Relaxed structures from a DFT study of CHCHO adsorbed on Cu(111)

They can include metastable forms and reference structures, such as a clean host or a free molecule. Learned potentials proposed many of the starting structures, and made any amorphous part.

A slab (C2Cu64H2O), relaxed in rev-vdW-DF2 with the first 32 atoms held:
69
Lattice="10.2041 0 0 -5.102 8.837 0 0 0 22.5" pbc="T T F"
Cu 1.276 0.736 6
Cu 3.826 0.736 6
Cu 6.378 0.736 6
Cu 8.929 0.736 6
Cu 0 2.946 6
Cu 2.551 2.946 6
Cu 5.102 2.946 6
Cu 7.653 2.946 6
Cu -1.276 5.155 6
Cu 1.275 5.155 6
Cu 3.826 5.155 6
Cu 6.378 5.155 6
Cu -2.551 7.364 6
Cu 0 7.364 6
Cu 2.551 7.364 6
Cu 5.102 7.364 6
Cu 0 0 8.083
Cu 2.551 0 8.083
Cu 5.102 0 8.083
Cu 7.653 0 8.083
Cu -1.276 2.209 8.083
Cu 1.275 2.209 8.083
Cu 3.826 2.209 8.083
Cu 6.378 2.209 8.083
Cu -2.551 4.418 8.083
Cu 0 4.418 8.083
Cu 2.551 4.418 8.083
Cu 5.102 4.418 8.083
Cu -3.827 6.628 8.083
Cu -1.276 6.628 8.083
Cu 1.276 6.628 8.083
Cu 3.826 6.628 8.083
Cu 2.525 1.484 10.139
Cu 7.623 1.489 10.137
Cu -1.304 3.699 10.137
Cu 1.245 3.698 10.138
Cu 3.802 3.695 10.145
Cu 6.354 3.695 10.133
Cu 2.523 5.907 10.148
Cu 5.079 5.906 10.145
Cu -3.85 8.117 10.139
Cu 3.797 8.119 10.138
Cu -0.01 1.478 10.165
Cu 5.053 1.482 10.171
Cu -2.584 5.929 10.171
Cu -0.031 5.928 10.173
Cu -1.297 8.113 10.191
Cu 1.228 8.109 10.173
Cu 1.238 0.758 12.238
Cu 6.364 0.777 12.186
Cu 8.896 0.758 12.203
Cu -0.035 2.963 12.203
Cu 2.517 2.997 12.184
Cu 5.077 2.98 12.2
Cu 7.62 2.964 12.209
Cu -1.318 5.146 12.186
Cu 1.256 5.152 12.195
Cu 3.799 5.17 12.213
Cu 6.335 5.16 12.199
Cu 2.544 7.382 12.195
Cu 5.041 7.367 12.184
Cu 3.777 0.819 12.26
Cu -2.648 7.367 12.26
Cu 0.011 7.357 12.298
C -2.347 8.72 13.749
O -0.301 7.533 14.249
H 1.953 0.348 14.349
C -1.366 8.149 14.595
H -1.52 8.234 15.69

A slab (C2Cu64H2O), relaxed in rev-vdW-DF2 with the first 32 atoms held:
69
Lattice="10.2041 0 0 -5.102 8.837 0 0 0 22.5" pbc="T T F"
Cu 1.276 0.736 6
Cu 3.826 0.736 6
Cu 6.378 0.736 6
Cu 8.929 0.736 6
Cu 0 2.946 6
Cu 2.551 2.946 6
Cu 5.102 2.946 6
Cu 7.653 2.946 6
Cu -1.276 5.155 6
Cu 1.275 5.155 6
Cu 3.826 5.155 6
Cu 6.378 5.155 6
Cu -2.551 7.364 6
Cu 0 7.364 6
Cu 2.551 7.364 6
Cu 5.102 7.364 6
Cu 0 0 8.083
Cu 2.551 0 8.083
Cu 5.102 0 8.083
Cu 7.653 0 8.083
Cu -1.276 2.209 8.083
Cu 1.275 2.209 8.083
Cu 3.826 2.209 8.083
Cu 6.378 2.209 8.083
Cu -2.551 4.418 8.083
Cu 0 4.418 8.083
Cu 2.551 4.418 8.083
Cu 5.102 4.418 8.083
Cu -3.827 6.628 8.083
Cu -1.276 6.628 8.083
Cu 1.276 6.628 8.083
Cu 3.826 6.628 8.083
Cu -0.03 1.488 10.133
Cu 2.515 1.484 10.137
Cu 5.073 1.483 10.144
Cu 7.628 1.487 10.139
Cu 3.793 3.692 10.141
Cu 6.351 3.699 10.146
Cu 2.519 5.905 10.137
Cu 5.075 5.91 10.137
Cu -3.858 8.116 10.136
Cu 1.248 8.114 10.14
Cu -1.305 3.716 10.175
Cu 1.242 3.719 10.17
Cu -2.561 5.896 10.172
Cu -0.034 5.905 10.193
Cu -1.283 8.1 10.169
Cu 3.778 8.106 10.165
Cu 1.233 0.752 12.207
Cu 3.78 0.768 12.198
Cu 6.344 0.788 12.19
Cu 8.889 0.751 12.2
Cu -0.034 2.929 12.187
Cu 7.601 2.942 12.197
Cu 2.519 2.95 12.196
Cu 5.061 2.96 12.211
Cu 3.818 5.157 12.184
Cu 6.315 5.168 12.193
Cu -2.611 7.405 12.185
Cu 2.517 7.385 12.232
Cu 5.059 7.382 12.199
Cu -1.353 5.147 12.293
Cu 1.296 5.152 12.262
Cu -0.015 7.448 12.27
C 1.017 6.498 13.756
O -1.064 5.369 14.233
H 1.829 6.945 14.354
C 0.004 5.979 14.592
H 0.125 6.097 15.687
